Relaxed structures from a DFT study of interstitial O next to interstitial O in Al2O3 (R-3c)

They can include metastable forms and reference structures, such as a clean host or a free molecule. Learned potentials proposed many of the starting structures, and made any amorphous part.

A periodic cell (Al76O116, charge +1, net moment 1 μB), relaxed in DD-r2SCAN (32.2% exact exchange):
192
Lattice="4.7188 10.8976 -4.2966 7.0782 -9.5354 -4.2966 -11.797 -1.3622 -4.2966" pbc="T T T"
O -0.723 -1.473 -11.81
O 1.638 0.114 -11.817
O -0.912 1.362 -11.815
Al 0.001 -0.003 -10.983
Al 0.002 -2.726 -10.501
Al -2.361 1.362 -10.507
Al 2.366 1.364 -10.514
O -1.63 -5.337 -9.664
O -3.785 -4.094 -9.667
O 0.909 -4.093 -9.668
O -1.628 -2.832 -9.658
O 3.065 -2.847 -9.693
O -3.986 -1.251 -9.66
O 0.72 -1.249 -9.676
O 5.451 -1.25 -9.682
O -1.441 0.004 -9.665
O 3.281 0.004 -9.682
O 5.444 1.247 -9.665
O -3.986 1.26 -9.66
O 0.727 1.259 -9.677
O 3.078 2.828 -9.654
O -1.649 2.855 -9.696
O -3.81 4.092 -9.672
O 0.912 4.096 -9.688
O -1.65 5.355 -9.686
Al 2.366 -1.367 -8.879
Al -0.02 2.738 -8.906
Al -4.712 -5.45 -8.835
Al 0.002 -5.45 -8.831
Al -2.348 -1.362 -8.83
Al 7.08 -1.356 -8.828
Al -4.714 2.735 -8.828
Al 4.731 2.72 -8.832
Al -2.362 6.821 -8.836
Al -2.357 -4.09 -8.357
Al 2.355 -4.104 -8.369
Al -4.678 0.03 -8.352
Al -0.003 0.018 -8.365
Al 4.728 -0.04 -8.368
Al -2.389 4.116 -8.385
Al 2.366 4.122 -8.381
Al -4.718 -8.167 -8.347
Al 9.439 -0.003 -8.335
Al -4.724 8.171 -8.347
O 3.819 -1.462 -7.617
O 1.678 -0.107 -7.575
O -0.772 1.555 -7.587
O -0.744 4.084 -7.574
O -0.911 -9.531 -7.522
O -3.078 -8.282 -7.518
O -5.442 -6.701 -7.522
O -0.725 -6.709 -7.519
O 1.446 -5.461 -7.522
O -3.272 -5.447 -7.523
O -5.435 -4.202 -7.519
O -0.727 -4.209 -7.517
O 3.996 -4.222 -7.53
O -3.072 -2.613 -7.515
O 1.608 -2.641 -7.536
O 6.372 -2.623 -7.526
O -5.581 -1.351 -7.49
O 8.528 -1.36 -7.507
O -0.9 -1.342 -7.496
O -3.066 -0.105 -7.513
O 6.351 -0.122 -7.508
O -5.432 1.479 -7.514
O 4.028 1.456 -7.522
O 8.714 1.47 -7.508
O -3.278 2.743 -7.528
O 6.165 2.718 -7.505
O 1.398 2.772 -7.549
O -5.441 3.98 -7.518
O 3.995 3.968 -7.526
O 8.714 3.97 -7.524
O -7.797 5.56 -7.512
O -3.091 5.574 -7.53
O 1.635 5.576 -7.531
O -5.637 6.811 -7.517
O -0.926 6.846 -7.528
O -3.089 8.074 -7.523
Al 2.395 1.473 -6.889
Al -7.08 -6.813 -6.698
Al -2.364 -6.806 -6.694
Al 2.362 -6.82 -6.682
Al -0.026 -2.751 -6.675
Al 4.747 -2.761 -6.7
Al -4.705 -2.741 -6.671
Al 9.447 -2.722 -6.681
Al -7.057 1.379 -6.671
Al -2.378 1.377 -6.69
Al 7.08 1.354 -6.677
Al 4.724 5.433 -6.674
Al -4.723 5.452 -6.69
Al 0.006 5.552 -6.692
Al -2.355 9.54 -6.687
Al 2.351 -1.513 -6.282
Al -0.132 2.969 -6.33
Al 2.356 -9.536 -6.203
Al 0.001 -5.476 -6.212
Al 4.715 -5.465 -6.211
Al -4.729 -5.443 -6.218
Al -7.073 -1.37 -6.167
Al -2.376 -1.378 -6.208
Al 7.108 -1.376 -6.209
Al -9.438 2.743 -6.19
Al -4.718 2.734 -6.205
Al 4.736 2.737 -6.177
Al -2.375 6.819 -6.213
Al 2.372 6.822 -6.205
Al 7.078 6.81 -6.206
O 0.369 0.766 -5.697
O 3.525 -0.323 -5.535
O 3.081 -8.075 -5.365
O 0.916 -6.828 -5.372
O 5.633 -6.823 -5.375
O -1.641 -5.561 -5.377
O 3.087 -5.589 -5.373
O 7.799 -5.558 -5.361
O -8.717 -3.972 -5.371
O -4.001 -3.977 -5.373
O 0.726 -4.032 -5.362
O 5.456 -4.006 -5.382
O 3.289 -2.808 -5.398
O -6.16 -2.721 -5.366
O -1.448 -2.743 -5.368
O -8.719 -1.464 -5.375
O -4.001 -1.479 -5.365
O -6.353 0.112 -5.369
O 2.445 0.498 -5.355
O -8.52 1.358 -5.379
O -3.81 1.365 -5.372
O -6.353 2.613 -5.368
O -1.67 2.637 -5.406
O 3.092 2.711 -5.382
O -4.001 4.198 -5.374
O 5.452 4.206 -5.365
O 0.718 4.292 -5.4
O -1.455 5.465 -5.378
O 3.286 5.477 -5.369
O 0.726 6.739 -5.383
O 5.446 6.704 -5.37
O 0.91 9.54 -5.358
O 0.739 -1.584 -5.334
O 5.512 -1.532 -5.348
O -1.71 0.054 -5.301
O 5.657 1.365 -5.346
O 3.073 8.278 -5.348
O 0.759 1.891 -5.183
Al 4.712 -8.176 -4.528
Al -2.373 -4.087 -4.537
Al 2.375 -4.13 -4.535
Al 4.907 -0.051 -4.455
Al -9.43 0.007 -4.521
Al -4.716 0.001 -4.53
Al -2.373 4.096 -4.534
Al 2.37 4.148 -4.548
Al 4.716 8.166 -4.525
Al -0.122 -0.264 -4.353
Al 2.359 -6.828 -4.057
Al 0.025 -2.839 -4.051
Al 4.724 -2.754 -4.066
Al -4.72 -2.707 -4.06
Al -7.072 1.363 -4.055
Al 0 5.457 -4.068
Al 4.727 5.456 -4.051
Al -2.374 1.352 -4.049
Al 2.379 1.463 -3.847
O 1.639 -5.353 -3.22
O -0.918 -4.122 -3.218
O 3.807 -4.102 -3.23
O 1.653 -2.853 -3.215
O -3.084 -2.835 -3.221
O 4.029 -1.266 -3.196
O -5.443 -1.245 -3.224
O -3.279 -0.009 -3.203
O 1.412 0.006 -3.185
O -0.739 1.195 -3.2
O 4.027 1.235 -3.23
O -5.439 1.25 -3.223
O -3.079 2.822 -3.224
O 1.629 2.891 -3.163
O -0.909 4.07 -3.242
O 3.811 4.093 -3.215
O 1.641 5.355 -3.231
O -0.731 -1.375 -3.144
Al -2.388 -1.379 -2.35
Al 2.371 -1.376 -2.376
Al -0.027 2.721 -2.367
Al 0.002 0 -1.823
O 0.919 -1.367 -1.053
O -1.64 -0.119 -1.053
O 0.728 1.48 -1.06

A periodic cell (Al76O116), relaxed in DD-r2SCAN (32.2% exact exchange):
192
Lattice="4.7188 10.8976 -4.2966 7.0782 -9.5354 -4.2966 -11.797 -1.3622 -4.2966" pbc="T T T"
O -0.726 -1.492 -11.799
O 1.639 0.096 -11.807
O -0.92 1.363 -11.804
Al -0.002 -0.014 -10.984
Al -0.002 -2.732 -10.492
Al -2.356 1.368 -10.504
Al 2.37 1.353 -10.523
O -3.82 -4.065 -9.654
O 0.911 -4.094 -9.661
O -1.64 -2.832 -9.655
O 3.079 -2.843 -9.663
O -3.997 -1.256 -9.67
O 0.713 -1.265 -9.674
O 5.459 -1.269 -9.68
O -1.455 -0.01 -9.679
O 3.285 -0.026 -9.708
O -3.994 1.248 -9.666
O 0.719 1.233 -9.714
O 5.481 1.235 -9.739
O 3.107 2.847 -9.746
O -1.641 2.861 -9.698
O -3.81 4.079 -9.669
O 0.911 4.123 -9.74
O -1.651 5.355 -9.677
O -1.658 -5.323 -9.63
Al 0.021 2.739 -8.937
Al 4.742 2.71 -8.946
Al -4.735 -5.425 -8.818
Al 0.001 -5.449 -8.829
Al -2.362 -1.359 -8.829
Al 2.354 -1.37 -8.848
Al 7.094 -1.365 -8.83
Al -4.717 2.721 -8.823
Al -2.359 6.812 -8.83
Al -4.726 -0.001 -8.357
Al -0.021 0.02 -8.375
Al 4.758 -0.046 -8.42
Al -2.374 4.099 -8.378
Al 2.405 4.114 -8.417
Al -4.724 -8.158 -8.322
Al -2.357 -4.076 -8.34
Al 2.354 -4.08 -8.348
Al 9.446 -0.016 -8.338
Al -4.729 8.153 -8.321
O 1.445 2.76 -7.762
O 4.083 1.439 -7.711
O 4.11 4.022 -7.682
O 1.654 -0.141 -7.603
O -0.802 1.523 -7.635
O 6.255 2.695 -7.575
O -0.734 4.058 -7.561
O -0.906 -9.546 -7.525
O -3.08 -8.286 -7.518
O -5.459 -6.68 -7.512
O -0.715 -6.689 -7.529
O -3.28 -5.421 -7.524
O 1.451 -5.441 -7.523
O -5.451 -4.179 -7.521
O -0.715 -4.184 -7.513
O 3.99 -4.193 -7.516
O -3.079 -2.605 -7.515
O 1.635 -2.613 -7.506
O 6.333 -2.605 -7.516
O -5.636 -1.361 -7.53
O 3.808 -1.354 -7.526
O 8.519 -1.365 -7.51
O -0.911 -1.346 -7.51
O -3.088 -0.111 -7.518
O 6.372 -0.121 -7.535
O -5.454 1.471 -7.521
O 8.732 1.462 -7.514
O -3.279 2.733 -7.523
O -5.444 3.967 -7.521
O 8.717 3.974 -7.524
O -7.814 5.55 -7.504
O -3.087 5.555 -7.516
O 1.648 5.556 -7.53
O -5.634 6.784 -7.497
O -0.916 6.824 -7.523
O -3.08 8.046 -7.518
Al 2.441 1.354 -6.962
Al -7.084 -6.805 -6.695
Al -2.368 -6.797 -6.715
Al 2.367 -6.811 -6.705
Al -4.722 -2.711 -6.691
Al 0.004 -2.716 -6.677
Al 4.696 -2.712 -6.677
Al 9.426 -2.711 -6.651
Al 7.128 1.322 -6.692
Al -7.085 1.385 -6.658
Al -2.359 1.365 -6.697
Al -4.721 5.433 -6.675
Al 4.725 5.426 -6.695
Al 0.013 5.506 -6.689
Al -2.345 9.529 -6.715
Al 4.929 2.737 -6.363
Al -0.095 2.887 -6.357
Al 2.386 -9.54 -6.232
Al -4.732 -5.427 -6.22
Al 0.009 -5.446 -6.218
Al 4.718 -5.435 -6.201
Al -7.074 -1.365 -6.187
Al -2.362 -1.364 -6.212
Al 7.06 -1.366 -6.203
Al 2.354 -1.326 -6.194
Al -4.717 2.719 -6.204
Al -2.372 6.805 -6.211
Al 2.37 6.792 -6.207
Al 7.068 6.784 -6.203
Al -9.462 2.711 -6.096
O 0.953 1.566 -5.993
O 3.228 2.665 -6.036
O 3.112 -8.066 -5.395
O 0.954 -6.819 -5.424
O 3.09 -5.551 -5.376
O -1.637 -5.536 -5.401
O -8.72 -4.006 -5.355
O -4.001 -3.966 -5.375
O 0.728 -3.985 -5.359
O 5.43 -3.956 -5.37
O -6.164 -2.726 -5.374
O -1.442 -2.725 -5.364
O 3.26 -2.706 -5.366
O -3.993 -1.473 -5.38
O 5.422 -1.454 -5.371
O -6.341 0.111 -5.361
O -1.635 0.099 -5.352
O 3.046 0.167 -5.368
O -3.791 1.36 -5.375
O 5.633 1.365 -5.396
O -6.34 2.613 -5.355
O -1.623 2.618 -5.386
O -3.998 4.193 -5.371
O 0.698 4.224 -5.367
O 5.449 4.178 -5.388
O 3.258 5.42 -5.35
O -1.461 5.453 -5.365
O 0.722 6.703 -5.373
O 5.43 6.671 -5.363
O 0.916 9.525 -5.373
O 5.616 -6.795 -5.341
O 7.77 -5.537 -5.296
O -8.704 -1.5 -5.326
O 0.718 -1.475 -5.341
O -8.507 1.354 -5.319
O 3.072 8.25 -5.349
O 0.792 1.257 -4.703
O 2.884 2.676 -4.745
Al 4.725 -8.183 -4.528
Al -2.369 -4.083 -4.541
Al 2.372 -4.086 -4.53
Al -9.437 -0.017 -4.512
Al -4.712 -0.004 -4.544
Al 4.686 0.02 -4.543
Al -2.373 4.078 -4.531
Al 4.707 8.135 -4.506
Al -0.128 -0.177 -4.38
Al 2.252 4.238 -4.376
Al 2.39 -6.804 -4.093
Al -4.715 -2.724 -4.072
Al 4.708 -2.707 -4.057
Al -7.067 1.356 -4.051
Al 0.009 -2.794 -4.044
Al -2.358 1.355 -4.04
Al 4.709 5.433 -4.039
Al -0.067 5.462 -4.049
Al 2.322 1.281 -3.778
O 1.653 -5.353 -3.225
O -0.917 -4.114 -3.212
O 3.803 -4.083 -3.227
O 1.632 -2.865 -3.2
O -3.085 -2.85 -3.222
O -5.432 -1.264 -3.246
O -0.745 -1.35 -3.168
O 3.98 -1.256 -3.211
O -3.27 -0.025 -3.225
O -5.422 1.249 -3.239
O -3.083 2.838 -3.235
O -0.931 4.076 -3.208
O 1.564 5.386 -3.175
O -0.829 1.178 -3.059
O 4.01 1.217 -3.134
O 3.796 4.171 -3.098
O 1.426 -0.096 -3.028
O 1.601 2.853 -2.979
Al -2.379 -1.393 -2.356
Al 2.373 -1.426 -2.318
Al -0.052 2.699 -2.323
Al 0.002 -0.029 -1.795
O 0.905 -1.412 -1.001
O -1.644 -0.154 -1.024
O 0.699 1.456 -0.996

A periodic cell (Al76O116, charge +2, net moment 2 μB), relaxed in r2SCAN:
192
Lattice="4.7594 10.9914 -4.332 7.1392 -9.6175 -4.332 -11.8986 -1.3739 -4.332" pbc="T T T"
O -0.73 -1.486 -11.905
O 1.648 0.116 -11.911
O -0.916 1.375 -11.917
Al -0.005 -0.003 -11.075
Al 0 -2.747 -10.581
Al -2.387 1.377 -10.593
Al 2.38 1.375 -10.6
O 3.095 -2.864 -9.762
O 5.489 -1.258 -9.754
O 3.302 0.007 -9.752
O 5.491 1.258 -9.757
O -1.667 2.878 -9.774
O -3.843 4.123 -9.75
O 0.916 4.136 -9.776
O -1.666 5.401 -9.766
O -1.644 -5.378 -9.746
O -3.825 -4.126 -9.749
O 0.916 -4.123 -9.747
O -1.647 -2.854 -9.74
O -4.033 -1.26 -9.742
O 0.725 -1.252 -9.745
O -1.458 0.008 -9.745
O -4.035 1.263 -9.745
O 0.733 1.27 -9.746
O 3.098 2.853 -9.737
Al 2.385 -1.381 -8.956
Al -0.028 2.769 -8.985
Al -4.754 -5.494 -8.91
Al 0.001 -5.492 -8.905
Al -2.376 -1.373 -8.91
Al 7.142 -1.359 -8.906
Al 4.773 2.744 -8.945
Al -4.755 2.757 -8.902
Al -2.381 6.877 -8.906
Al 2.376 4.177 -8.465
Al -4.763 -8.234 -8.413
Al -2.381 -4.12 -8.426
Al 2.371 -4.138 -8.436
Al -4.724 0.029 -8.417
Al -0.019 0.02 -8.431
Al 4.777 -0.039 -8.444
Al 9.521 -0.004 -8.405
Al -2.414 4.156 -8.449
Al -4.771 8.238 -8.402
O -0.923 -9.612 -7.582
O -3.11 -8.355 -7.584
O -5.492 -6.755 -7.587
O -0.734 -6.766 -7.583
O -3.302 -5.492 -7.593
O 1.454 -5.503 -7.585
O -5.481 -4.234 -7.581
O -0.737 -4.243 -7.581
O 4.024 -4.243 -7.585
O 1.617 -2.658 -7.602
O -3.101 -2.632 -7.581
O 6.416 -2.634 -7.583
O -5.634 -1.36 -7.551
O -0.912 -1.352 -7.561
O 3.838 -1.43 -7.627
O 8.597 -1.368 -7.571
O -3.096 -0.104 -7.579
O 1.693 -0.105 -7.602
O 6.407 -0.118 -7.575
O -5.482 1.491 -7.578
O 4.072 1.47 -7.606
O 8.795 1.483 -7.572
O -0.778 1.563 -7.635
O 6.23 2.735 -7.582
O -3.31 2.766 -7.592
O 1.386 2.812 -7.634
O -5.492 4.012 -7.58
O 4.04 4.021 -7.618
O 8.79 4.004 -7.586
O -0.758 4.123 -7.634
O -7.868 5.605 -7.576
O -3.121 5.625 -7.588
O 1.647 5.63 -7.595
O -5.689 6.87 -7.572
O -0.938 6.909 -7.587
O -3.119 8.148 -7.584
Al 2.399 1.493 -7.069
Al -7.14 -6.871 -6.754
Al -2.389 -6.86 -6.761
Al -2.403 1.392 -6.751
Al 2.382 -6.872 -6.743
Al -4.743 -2.762 -6.727
Al -0.036 -2.773 -6.737
Al 4.781 -2.771 -6.748
Al 9.525 -2.737 -6.739
Al -7.107 1.404 -6.716
Al 7.157 1.353 -6.74
Al -4.767 5.499 -6.745
Al 4.766 5.495 -6.733
Al 0.002 5.604 -6.749
Al -2.373 9.624 -6.749
Al -0.147 2.998 -6.377
Al 2.38 -9.613 -6.257
Al -4.772 -5.485 -6.268
Al 0 -5.514 -6.264
Al 4.75 -5.501 -6.257
Al 2.35 -1.533 -6.341
Al -2.4 -1.386 -6.267
Al 7.159 -1.387 -6.26
Al -4.756 2.762 -6.254
Al 4.85 2.764 -6.289
Al -2.398 6.88 -6.261
Al 2.386 6.888 -6.259
Al 7.138 6.853 -6.251
Al -7.12 -1.383 -6.193
Al -9.518 2.777 -6.223
O 0.483 0.797 -5.739
O 3.12 2.909 -5.663
O 3.109 -8.137 -5.412
O 0.925 -6.88 -5.422
O 5.682 -6.879 -5.42
O -1.658 -5.603 -5.427
O 3.111 -5.625 -5.417
O 7.862 -5.61 -5.409
O 0.731 -4.055 -5.409
O -8.795 -4.016 -5.406
O -4.035 -4.007 -5.42
O 5.497 -4.028 -5.422
O -1.46 -2.756 -5.416
O 3.314 -2.798 -5.43
O -6.208 -2.745 -5.401
O 0.744 -1.58 -5.388
O -8.8 -1.473 -5.426
O -4.032 -1.486 -5.411
O 5.534 -1.526 -5.395
O 3.375 -0.281 -5.416
O -6.405 0.118 -5.402
O -1.711 0.074 -5.366
O -8.6 1.368 -5.426
O -3.841 1.379 -5.417
O 5.667 1.367 -5.396
O -6.411 2.64 -5.416
O -1.7 2.67 -5.449
O -4.04 4.241 -5.416
O 5.504 4.241 -5.422
O 0.715 4.346 -5.442
O -1.474 5.52 -5.417
O 3.31 5.524 -5.414
O 0.729 6.805 -5.427
O 5.49 6.757 -5.413
O 3.1 8.352 -5.396
O 0.918 9.627 -5.406
O 2.656 0.894 -5.335
O 0.711 1.977 -5.155
Al 4.751 -8.246 -4.568
Al 2.391 -4.157 -4.57
Al -2.395 -4.112 -4.58
Al -4.752 0.004 -4.568
Al -2.4 4.142 -4.57
Al 2.359 4.215 -4.563
Al 4.753 8.231 -4.56
Al 4.937 -0.062 -4.481
Al -9.514 0.005 -4.545
Al -0.14 -0.248 -4.428
Al 2.387 -6.88 -4.095
Al 0.022 -2.852 -4.083
Al 4.768 -2.78 -4.084
Al -4.76 -2.728 -4.09
Al -7.129 1.375 -4.08
Al -2.395 1.378 -4.081
Al -0.017 5.518 -4.099
Al 4.768 5.5 -4.084
Al 2.358 1.373 -3.589
O 3.837 -4.136 -3.255
O -3.112 -2.856 -3.251
O -5.487 -1.252 -3.251
O -0.921 4.113 -3.266
O 3.834 4.115 -3.262
O 1.645 5.403 -3.251
O 1.653 -5.401 -3.248
O -0.928 -4.149 -3.246
O 1.664 -2.887 -3.24
O -0.742 -1.37 -3.185
O 4.074 -1.285 -3.198
O 1.425 -0.067 -3.222
O -3.301 -0.002 -3.238
O -0.738 1.203 -3.226
O -5.483 1.266 -3.249
O 4.07 1.253 -3.218
O -3.106 2.858 -3.248
O 1.657 2.918 -3.193
Al -2.413 -1.389 -2.378
Al 2.404 -1.435 -2.373
Al -0.047 2.752 -2.385
Al -0.018 -0.023 -1.837
O 0.925 -1.387 -1.059
O -1.659 -0.12 -1.062
O 0.748 1.481 -1.099

A periodic cell (Al76O116, charge +1, net moment 1 μB), relaxed in r2SCAN:
192
Lattice="4.7594 10.9914 -4.332 7.1392 -9.6175 -4.332 -11.8986 -1.3739 -4.332" pbc="T T T"
O -0.73 -1.485 -11.909
O 1.652 0.115 -11.914
O -0.92 1.374 -11.912
Al 0 -0.004 -11.077
Al 0.002 -2.751 -10.586
Al -2.382 1.374 -10.592
Al 2.386 1.376 -10.598
O 3.092 -2.873 -9.775
O 0.725 -1.262 -9.758
O 5.498 -1.26 -9.762
O 3.31 0.003 -9.764
O 0.733 1.269 -9.757
O -1.663 2.88 -9.775
O -3.842 4.128 -9.751
O 0.918 4.131 -9.766
O -1.663 5.4 -9.763
O -1.644 -5.381 -9.742
O -3.819 -4.128 -9.746
O 0.917 -4.129 -9.748
O -1.642 -2.856 -9.738
O -4.021 -1.262 -9.74
O -1.454 0.003 -9.746
O -4.02 1.271 -9.739
O 5.49 1.258 -9.744
O 3.104 2.852 -9.733
Al 2.386 -1.381 -8.959
Al -0.021 2.76 -8.978
Al -4.753 -5.496 -8.909
Al 0.002 -5.497 -8.905
Al -2.369 -1.374 -8.908
Al 7.141 -1.367 -8.905
Al 4.77 2.743 -8.905
Al -4.755 2.76 -8.903
Al -2.383 6.879 -8.911
Al -4.759 -8.237 -8.413
Al -2.378 -4.125 -8.424
Al 2.375 -4.142 -8.437
Al -4.718 0.032 -8.418
Al -0.004 0.016 -8.433
Al 4.768 -0.04 -8.436
Al 9.52 -0.002 -8.403
Al -2.407 4.151 -8.449
Al 2.386 4.157 -8.447
Al -4.764 8.241 -8.414
O 3.853 -1.478 -7.684
O -0.782 1.564 -7.654
O -0.919 -9.613 -7.584
O -3.105 -8.353 -7.579
O -5.49 -6.758 -7.583
O -0.732 -6.766 -7.58
O -3.301 -5.493 -7.584
O 1.457 -5.509 -7.584
O 4.03 -4.258 -7.592
O -5.483 -4.238 -7.58
O -0.733 -4.246 -7.579
O 1.622 -2.667 -7.599
O -3.1 -2.636 -7.578
O 6.427 -2.644 -7.588
O -5.629 -1.361 -7.55
O -0.908 -1.355 -7.558
O 8.601 -1.37 -7.57
O -3.092 -0.106 -7.575
O 1.695 -0.116 -7.646
O 6.404 -0.123 -7.57
O -5.479 1.492 -7.575
O 4.057 1.47 -7.585
O 8.788 1.483 -7.571
O 6.216 2.741 -7.567
O -3.308 2.767 -7.59
O 1.409 2.794 -7.61
O -5.488 4.015 -7.579
O 4.028 4.002 -7.587
O 8.788 4.004 -7.585
O -0.749 4.111 -7.629
O -7.864 5.609 -7.575
O -3.116 5.621 -7.592
O 1.649 5.624 -7.593
O -5.686 6.87 -7.58
O -0.933 6.903 -7.59
O -3.114 8.143 -7.585
Al 2.406 1.477 -6.95
Al -7.142 -6.872 -6.754
Al -2.385 -6.865 -6.75
Al 4.787 -2.785 -6.759
Al 2.381 -6.879 -6.738
Al -4.747 -2.765 -6.727
Al -0.026 -2.777 -6.732
Al 9.528 -2.744 -6.738
Al -7.12 1.392 -6.728
Al -2.399 1.392 -6.75
Al 7.14 1.366 -6.734
Al -4.763 5.499 -6.748
Al 4.765 5.481 -6.731
Al 0.006 5.594 -6.748
Al -2.375 9.622 -6.745
Al -0.125 2.98 -6.369
Al 2.376 -9.618 -6.252
Al -4.77 -5.491 -6.266
Al 0.001 -5.524 -6.26
Al 4.754 -5.511 -6.259
Al 2.369 -1.528 -6.335
Al -2.396 -1.394 -6.262
Al 7.168 -1.387 -6.259
Al -4.759 2.757 -6.254
Al -2.394 6.877 -6.262
Al 2.392 6.881 -6.255
Al 7.139 6.869 -6.254
Al -7.135 -1.381 -6.212
Al -9.519 2.768 -6.237
Al 4.775 2.76 -6.225
O 0.377 0.751 -5.76
O 3.574 -0.325 -5.597
O 3.107 -8.144 -5.409
O 0.924 -6.888 -5.416
O 5.681 -6.88 -5.418
O -1.656 -5.61 -5.421
O 3.112 -5.636 -5.417
O 7.865 -5.604 -5.403
O 0.731 -4.069 -5.405
O -8.791 -4.006 -5.415
O -4.035 -4.011 -5.417
O 5.502 -4.038 -5.426
O -1.462 -2.768 -5.414
O 3.316 -2.83 -5.441
O -6.212 -2.744 -5.41
O 0.746 -1.603 -5.379
O -8.794 -1.476 -5.417
O -4.034 -1.491 -5.409
O 5.557 -1.542 -5.392
O -6.408 0.113 -5.413
O 2.458 0.499 -5.402
O -8.593 1.371 -5.421
O -3.842 1.377 -5.416
O 5.707 1.378 -5.389
O -6.408 2.636 -5.412
O -1.685 2.657 -5.448
O 3.124 2.732 -5.418
O -4.035 4.234 -5.418
O 5.499 4.243 -5.409
O 0.726 4.329 -5.442
O -1.467 5.512 -5.421
O 3.315 5.525 -5.413
O 0.732 6.797 -5.428
O 5.493 6.762 -5.414
O 3.1 8.351 -5.394
O 0.919 9.622 -5.403
O -1.727 0.055 -5.345
O 0.782 1.916 -5.206
Al 4.752 -8.246 -4.567
Al 2.394 -4.166 -4.573
Al -2.394 -4.123 -4.576
Al -9.512 0.008 -4.56
Al -4.756 0.002 -4.569
Al -2.392 4.132 -4.573
Al 2.393 4.185 -4.586
Al 4.757 8.237 -4.566
Al 4.949 -0.047 -4.486
Al -0.112 -0.254 -4.392
Al 2.379 -6.887 -4.087
Al 0.024 -2.86 -4.083
Al 4.763 -2.776 -4.097
Al -4.76 -2.731 -4.09
Al -7.133 1.375 -4.086
Al -2.393 1.368 -4.078
Al 0.001 5.504 -4.098
Al 4.769 5.505 -4.082
Al 2.394 1.481 -3.883
O 3.839 -4.136 -3.256
O -5.489 -1.255 -3.251
O 4.057 1.246 -3.256
O -0.917 4.107 -3.268
O 1.656 5.403 -3.257
O 1.654 -5.399 -3.246
O -0.926 -4.156 -3.245
O -3.11 -2.859 -3.249
O 1.667 -2.877 -3.241
O -0.736 -1.38 -3.176
O 4.063 -1.275 -3.223
O -3.305 -0.008 -3.232
O 1.426 0.008 -3.21
O -0.746 1.209 -3.224
O -5.486 1.261 -3.249
O -3.106 2.848 -3.249
O 1.645 2.921 -3.183
O 3.844 4.132 -3.239
Al -2.406 -1.39 -2.374
Al 2.391 -1.387 -2.397
Al -0.027 2.746 -2.388
Al 0.002 0.003 -1.837
O 0.926 -1.378 -1.063
O -1.654 -0.119 -1.062
O 0.733 1.494 -1.067
